Relaxed structures from a DFT study of Sc on W's site in free-standing monolayer 2H-WS2

They can include metastable forms and reference structures, such as a clean host or a free molecule. Learned potentials proposed many of the starting structures, and made any amorphous part.

A slab (S72ScW35, charge -1), relaxed in rev-vdW-DF2:
108
Lattice="19.0394 0 0 -9.5197 16.4886 0 0 0 19" pbc="T T F"
S 3.165 1.827 7.939
S 6.35 1.833 7.926
S 9.52 1.833 7.925
S 12.69 1.833 7.926
S 15.875 1.827 7.94
S 0 1.961 7.935
S -1.599 4.64 7.923
S 1.599 4.639 7.923
S 4.762 4.583 7.926
S 7.934 4.581 7.925
S 11.105 4.581 7.925
S 14.277 4.582 7.926
S -3.176 7.345 7.92
S 3.176 7.345 7.92
S 6.348 7.328 7.925
S 9.52 7.327 7.925
S 12.692 7.328 7.924
S 0 7.355 7.919
S -4.747 10.066 7.92
S -1.582 10.079 7.92
S 1.582 10.079 7.92
S 4.747 10.066 7.92
S 7.932 10.073 7.927
S 11.107 10.073 7.926
S -6.302 12.784 7.923
S -3.151 12.811 7.919
S 0 12.819 7.92
S 3.151 12.811 7.919
S 6.302 12.784 7.924
S 9.52 12.834 7.94
S -7.822 15.508 7.935
S 7.822 15.508 7.935
S -4.703 15.554 7.923
S -1.571 15.567 7.92
S 1.571 15.566 7.92
S 4.702 15.554 7.923
Sc 0 0 9.501
W 4.758 2.747 9.5
W 7.935 2.749 9.5
W 11.105 2.749 9.5
W 14.282 2.747 9.5
W -1.592 2.822 9.5
W 1.593 2.821 9.501
W -3.185 5.526 9.5
W 0 5.539 9.5
W 3.185 5.526 9.5
W 6.348 5.497 9.5
W 9.52 5.496 9.5
W 12.691 5.497 9.5
W -4.758 8.245 9.5
W 4.758 8.245 9.5
W 7.933 8.242 9.5
W 11.106 8.242 9.5
W -1.587 8.257 9.5
W 1.587 8.257 9.5
W -6.327 10.967 9.5
W -3.162 10.986 9.5
W 0 10.993 9.5
W 3.162 10.986 9.5
W 6.327 10.967 9.501
W 9.52 10.994 9.501
W -7.873 13.699 9.501
W -4.723 13.719 9.5
W -1.575 13.734 9.5
W 1.576 13.734 9.5
W 4.723 13.719 9.501
W 7.873 13.699 9.501
W -6.28 16.458 9.501
W -3.142 16.484 9.5
W 0 16.487 9.5
W 3.142 16.484 9.5
W 6.28 16.456 9.501
S 3.166 1.827 11.062
S 6.35 1.833 11.074
S 9.52 1.833 11.075
S 12.69 1.833 11.074
S 15.875 1.827 11.061
S 0 1.961 11.067
S -1.599 4.64 11.078
S 1.599 4.64 11.077
S 4.762 4.583 11.074
S 7.934 4.581 11.075
S 11.105 4.581 11.075
S 14.277 4.583 11.074
S -3.176 7.345 11.079
S 3.175 7.345 11.08
S 6.348 7.328 11.075
S 9.52 7.327 11.075
S 12.692 7.327 11.075
S 0 7.355 11.081
S -4.746 10.066 11.08
S -1.582 10.079 11.079
S 1.582 10.079 11.079
S 4.746 10.066 11.08
S 7.932 10.073 11.075
S 11.107 10.073 11.074
S -6.301 12.784 11.078
S -3.15 12.811 11.081
S 0 12.819 11.079
S 3.15 12.811 11.081
S 6.301 12.784 11.078
S 9.52 12.834 11.062
S -7.821 15.508 11.067
S 7.821 15.508 11.067
S -4.702 15.554 11.077
S -1.571 15.566 11.08
S 1.571 15.566 11.08
S 4.702 15.554 11.078

A slab (S72ScW35, charge -2, net moment 1 μB), relaxed in rev-vdW-DF2:
108
Lattice="19.0394 0 0 -9.5197 16.4886 0 0 0 19" pbc="T T F"
S 3.165 1.827 7.938
S 6.348 1.83 7.927
S 9.52 1.831 7.926
S 12.692 1.831 7.927
S 15.875 1.827 7.94
S 0 1.942 7.916
S -1.595 4.626 7.921
S 1.594 4.625 7.921
S 4.759 4.582 7.927
S 7.933 4.58 7.926
S 11.107 4.58 7.926
S 14.28 4.582 7.927
S -3.173 7.342 7.921
S 0 7.349 7.92
S 3.173 7.342 7.921
S 6.346 7.329 7.926
S 9.52 7.329 7.926
S 12.694 7.329 7.926
S -4.748 10.07 7.921
S -1.582 10.079 7.921
S 1.582 10.079 7.921
S 4.748 10.07 7.921
S 7.931 10.076 7.927
S 11.108 10.076 7.927
S -6.312 12.796 7.921
S -3.155 12.814 7.92
S 0 12.819 7.921
S 3.155 12.814 7.92
S 6.312 12.795 7.921
S 9.52 12.834 7.938
S -7.839 15.518 7.915
S 7.838 15.518 7.916
S -4.717 15.557 7.921
S -1.575 15.566 7.921
S 1.575 15.566 7.921
S 4.716 15.557 7.921
Sc 0 0 9.501
W 4.758 2.747 9.5
W 7.934 2.747 9.5
W 11.106 2.747 9.5
W 14.282 2.747 9.5
W -1.592 2.81 9.5
W 1.593 2.808 9.5
W -3.178 5.521 9.5
W 0 5.53 9.5
W 3.178 5.521 9.5
W 6.346 5.497 9.5
W 9.52 5.496 9.5
W 12.694 5.497 9.5
W -4.756 8.247 9.5
W 4.756 8.247 9.5
W 7.932 8.244 9.5
W 11.108 8.244 9.5
W -1.585 8.256 9.5
W 1.586 8.256 9.5
W -6.327 10.976 9.5
W -3.163 10.988 9.5
W 0 10.993 9.5
W 3.163 10.988 9.5
W 6.327 10.976 9.5
W 9.52 10.995 9.5
W -7.884 13.705 9.5
W -4.731 13.724 9.5
W -1.577 13.734 9.5
W 1.577 13.734 9.5
W 4.73 13.724 9.5
W 7.884 13.705 9.5
W -6.291 16.464 9.5
W -3.15 16.48 9.5
W 0 16.484 9.5
W 3.15 16.48 9.5
W 6.29 16.462 9.5
S 3.165 1.827 11.061
S 6.348 1.83 11.073
S 9.52 1.831 11.074
S 12.692 1.831 11.073
S 15.875 1.827 11.061
S 0 1.942 11.084
S -1.594 4.626 11.079
S 1.595 4.625 11.079
S 4.759 4.582 11.073
S 7.933 4.58 11.073
S 11.107 4.58 11.073
S 14.28 4.582 11.073
S -3.173 7.342 11.078
S 0 7.349 11.079
S 3.173 7.342 11.078
S 6.346 7.329 11.074
S 9.52 7.329 11.074
S 12.694 7.329 11.074
S -4.748 10.07 11.078
S -1.582 10.079 11.079
S 1.582 10.079 11.079
S 4.748 10.07 11.078
S 7.931 10.076 11.073
S 11.108 10.076 11.073
S -6.312 12.796 11.079
S -3.156 12.814 11.079
S 0 12.819 11.079
S 3.155 12.814 11.079
S 6.311 12.795 11.079
S 9.52 12.834 11.061
S -7.838 15.518 11.085
S 7.838 15.518 11.084
S -4.717 15.557 11.079
S -1.575 15.566 11.078
S 1.575 15.566 11.078
S 4.716 15.556 11.079
